Relaxed structures: Fm-3m LuN(100) on Pm-3m Ca3SnO(110)

6 cells of LuN(100) on 2 of Ca3SnO(110), with [011] along [1-10]; the film is strained by +2.0% and −3.9% in the plane and +0.4% along its normal. The learned potential PET-MAD placed the film on the substrate, for up to three pairs of terminations. DFT then relaxed up to 6 Å on each side of the interface, with the rest of the substrate held and the rest of the film rigid, and the same atoms of each slab alone.

The interface (42 Ca, 60 Lu, 60 N, 14 O and 14 Sn atoms), relaxed in r2SCAN+rVV10:
190
Lattice="0 6.8006 0 -9.6175 0 0 0 0 60.48" pbc="T T F"
Ca -7.22 5.445 6.925
Ca -2.411 5.445 6.925
Ca -4.812 3.309 8.234
Ca -0.003 3.309 8.234
O -7.22 3.603 8.279
O -2.411 3.603 8.279
Sn -4.813 6.731 8.33
Sn -0.004 6.731 8.33
Ca -7.214 1.62 9.767
Ca -2.405 1.62 9.767
Ca -7.214 5.021 10.109
Ca -2.405 5.021 10.109
Ca -4.81 0.031 11.672
Ca -0.001 0.031 11.672
Sn -4.811 3.364 11.689
Sn -0.003 3.364 11.689
O -7.216 6.799 11.702
O -2.408 6.799 11.702
Ca -7.213 1.7 13.36
Ca -2.404 1.7 13.36
Ca -7.213 5.101 13.36
Ca -2.404 5.101 13.36
Sn -4.809 0 15.06
Sn 0 0 15.06
O -7.213 3.4 15.06
Ca -4.809 3.4 15.06
O -2.404 3.4 15.06
Ca 0 3.4 15.06
Ca -7.213 1.7 16.761
Ca -2.404 1.7 16.761
Ca -7.213 5.101 16.761
Ca -2.404 5.101 16.761
O -7.213 0 18.461
Ca -4.809 0 18.461
O -2.404 0 18.461
Ca 0 0 18.461
Sn -4.809 3.4 18.461
Sn 0 3.4 18.461
Ca -7.213 1.7 20.161
Ca -2.404 1.7 20.161
Ca -7.213 5.101 20.161
Ca -2.404 5.101 20.161
Sn -4.809 0 21.861
Sn 0 0 21.861
O -7.213 3.4 21.861
Ca -4.809 3.4 21.861
O -2.404 3.4 21.861
Ca 0 3.4 21.861
Ca -7.213 1.7 23.561
Ca -2.404 1.7 23.561
Ca -7.213 5.101 23.561
Ca -2.404 5.101 23.561
Ca -4.809 0.029 25.248
Sn -4.809 3.363 25.228
Sn 0 3.365 25.231
O -7.2 6.791 25.22
O -2.417 6.791 25.22
Ca 0 0.025 25.272
Ca -7.169 5 26.809
Ca -2.448 5 26.809
Ca -7.159 1.618 27.128
Ca -2.458 1.618 27.127
Sn 0 6.762 28.529
Ca 0 3.209 28.578
O -7.218 3.534 28.563
O -2.4 3.534 28.563
Sn -4.808 6.737 28.679
Ca -4.808 3.241 28.777
Ca -7.356 5.385 29.919
Ca -2.261 5.385 29.919
Lu 0 0.472 32.24
N -7.967 5.519 32.33
N -1.65 5.518 32.33
Lu -6.374 0.475 32.418
Lu -3.244 0.475 32.417
N -8.018 2.134 32.481
N -1.599 2.134 32.481
N -4.809 2.155 32.526
Lu 0 3.813 32.467
N -4.809 5.496 32.535
Lu -6.388 3.804 32.56
Lu -3.23 3.804 32.56
N -6.415 0.434 34.735
N -3.203 0.434 34.735
N 0 0.41 34.725
N 0 3.852 34.711
Lu -8.024 5.556 34.747
Lu -1.594 5.556 34.747
Lu -8.028 2.106 34.759
Lu -4.809 2.116 34.809
Lu -1.59 2.106 34.759
N -6.421 3.828 34.769
N -3.197 3.828 34.768
Lu -4.809 5.551 34.784
Lu -6.412 0.431 37.121
Lu -3.206 0.431 37.121
Lu 0 0.431 37.121
N -8.015 2.131 37.121
N -4.809 2.131 37.121
N -1.603 2.131 37.121
Lu -6.412 3.831 37.121
Lu -3.206 3.831 37.121
Lu 0 3.831 37.121
N -8.015 5.531 37.121
N -4.809 5.531 37.121
N -1.603 5.531 37.121
N -6.412 0.431 39.489
N -3.206 0.431 39.489
N 0 0.431 39.489
Lu -8.015 2.131 39.489
Lu -4.809 2.131 39.489
Lu -1.603 2.131 39.489
N -6.412 3.831 39.489
N -3.206 3.831 39.489
N 0 3.831 39.489
Lu -8.015 5.531 39.489
Lu -4.809 5.531 39.489
Lu -1.603 5.531 39.489
Lu -6.412 0.431 41.857
Lu -3.206 0.431 41.857
Lu 0 0.431 41.857
N -8.015 2.131 41.857
N -4.809 2.131 41.857
N -1.603 2.131 41.857
Lu -6.412 3.831 41.857
Lu -3.206 3.831 41.857
Lu 0 3.831 41.857
N -8.015 5.531 41.857
N -4.809 5.531 41.857
N -1.603 5.531 41.857
N -6.412 0.431 44.225
N -3.206 0.431 44.225
N 0 0.431 44.225
Lu -8.015 2.131 44.225
Lu -4.809 2.131 44.225
Lu -1.603 2.131 44.225
N -6.412 3.831 44.225
N -3.206 3.831 44.225
N 0 3.831 44.225
Lu -8.015 5.531 44.225
Lu -4.809 5.531 44.225
Lu -1.603 5.531 44.225
Lu -6.412 0.431 46.592
Lu -3.206 0.431 46.592
Lu 0 0.431 46.592
N -8.015 2.131 46.592
N -4.809 2.131 46.592
N -1.603 2.131 46.592
Lu -6.412 3.831 46.592
Lu -3.206 3.831 46.592
Lu 0 3.831 46.592
N -8.015 5.531 46.592
N -4.809 5.531 46.592
N -1.603 5.531 46.592
N -6.412 0.431 48.96
N -3.206 0.431 48.96
N 0 0.431 48.96
Lu -8.015 2.131 48.96
Lu -4.809 2.131 48.96
Lu -1.603 2.131 48.96
N -6.412 3.831 48.96
N -3.206 3.831 48.96
N 0 3.831 48.96
Lu -8.015 5.531 48.96
Lu -4.809 5.531 48.96
Lu -1.603 5.531 48.96
Lu -9.616 0.43 51.306
Lu -6.411 0.43 51.306
Lu -3.205 0.43 51.306
N -8.014 2.133 51.323
N -4.808 2.133 51.323
N -1.603 2.133 51.323
Lu -9.616 3.83 51.306
Lu -6.411 3.83 51.306
Lu -3.205 3.83 51.306
N -8.014 5.533 51.323
N -4.808 5.533 51.323
N -1.603 5.533 51.323
N -9.616 0.431 53.61
N -6.41 0.431 53.61
N -3.204 0.431 53.61
Lu -8.013 2.131 53.614
Lu -4.807 2.131 53.614
Lu -1.601 2.131 53.614
N -9.616 3.832 53.61
N -6.41 3.832 53.61
N -3.204 3.832 53.61
Lu -8.013 5.531 53.614
Lu -4.807 5.531 53.614
Lu -1.601 5.531 53.614

The strained slab of Fm-3m LuN(100) alone (60 Lu and 60 N atoms), relaxed in r2SCAN+rVV10:
120
Lattice="0 6.8006 0 -9.6175 0 0 0 0 34.56" pbc="T T F"
Lu -6.411 0.416 6.696
Lu -3.205 0.416 6.696
Lu 0 0.416 6.696
N -8.014 2.116 6.726
N -4.808 2.116 6.726
N -1.602 2.116 6.726
Lu -6.411 3.816 6.696
Lu -3.205 3.816 6.696
Lu 0 3.816 6.696
N -8.014 5.516 6.726
N -4.808 5.516 6.726
N -1.602 5.516 6.726
N -6.411 0.416 8.994
N -3.205 0.416 8.994
N 0 0.416 8.994
Lu -8.014 2.115 9.001
Lu -4.809 2.115 9.001
Lu -1.603 2.115 9.001
N -6.411 3.816 8.994
N -3.205 3.816 8.994
N 0 3.816 8.994
Lu -8.014 5.516 9.001
Lu -4.809 5.516 9.001
Lu -1.603 5.516 9.001
Lu -6.412 0.416 11.36
Lu -3.206 0.416 11.36
Lu 0 0.416 11.36
N -8.015 2.116 11.36
N -4.809 2.116 11.36
N -1.603 2.116 11.36
Lu -6.412 3.816 11.36
Lu -3.206 3.816 11.36
Lu 0 3.816 11.36
N -8.015 5.516 11.36
N -4.809 5.516 11.36
N -1.603 5.516 11.36
N -6.412 0.416 13.728
N -3.206 0.416 13.728
N 0 0.416 13.728
Lu -8.015 2.116 13.728
Lu -4.809 2.116 13.728
Lu -1.603 2.116 13.728
N -6.412 3.816 13.728
N -3.206 3.816 13.728
N 0 3.816 13.728
Lu -8.015 5.516 13.728
Lu -4.809 5.516 13.728
Lu -1.603 5.516 13.728
Lu -6.412 0.416 16.096
Lu -3.206 0.416 16.096
Lu 0 0.416 16.096
N -8.015 2.116 16.096
N -4.809 2.116 16.096
N -1.603 2.116 16.096
Lu -6.412 3.816 16.096
Lu -3.206 3.816 16.096
Lu 0 3.816 16.096
N -8.015 5.516 16.096
N -4.809 5.516 16.096
N -1.603 5.516 16.096
N -6.412 0.416 18.464
N -3.206 0.416 18.464
N 0 0.416 18.464
Lu -8.015 2.116 18.464
Lu -4.809 2.116 18.464
Lu -1.603 2.116 18.464
N -6.412 3.816 18.464
N -3.206 3.816 18.464
N 0 3.816 18.464
Lu -8.015 5.516 18.464
Lu -4.809 5.516 18.464
Lu -1.603 5.516 18.464
Lu -6.412 0.416 20.832
Lu -3.206 0.416 20.832
Lu 0 0.416 20.832
N -8.015 2.116 20.832
N -4.809 2.116 20.832
N -1.603 2.116 20.832
Lu -6.412 3.816 20.832
Lu -3.206 3.816 20.832
Lu 0 3.816 20.832
N -8.015 5.516 20.832
N -4.809 5.516 20.832
N -1.603 5.516 20.832
N -6.412 0.416 23.2
N -3.206 0.416 23.2
N 0 0.416 23.2
Lu -8.015 2.116 23.2
Lu -4.809 2.116 23.2
Lu -1.603 2.116 23.2
N -6.412 3.816 23.2
N -3.206 3.816 23.2
N 0 3.816 23.2
Lu -8.015 5.516 23.2
Lu -4.809 5.516 23.2
Lu -1.603 5.516 23.2
Lu -9.616 0.415 25.545
Lu -6.41 0.415 25.545
Lu -3.205 0.415 25.545
Lu -9.616 3.815 25.545
Lu -6.41 3.815 25.545
Lu -3.205 3.815 25.545
N -8.014 2.118 25.562
N -4.808 2.118 25.562
N -1.602 2.118 25.562
N -8.014 5.518 25.562
N -4.808 5.518 25.562
N -1.602 5.518 25.562
N -9.615 0.416 27.849
N -6.41 0.416 27.849
N -3.204 0.416 27.849
N -9.615 3.816 27.849
N -6.41 3.816 27.849
N -3.204 3.816 27.849
Lu -8.013 2.116 27.853
Lu -4.807 2.116 27.853
Lu -1.601 2.116 27.853
Lu -8.013 5.516 27.853
Lu -4.807 5.516 27.853
Lu -1.601 5.516 27.853
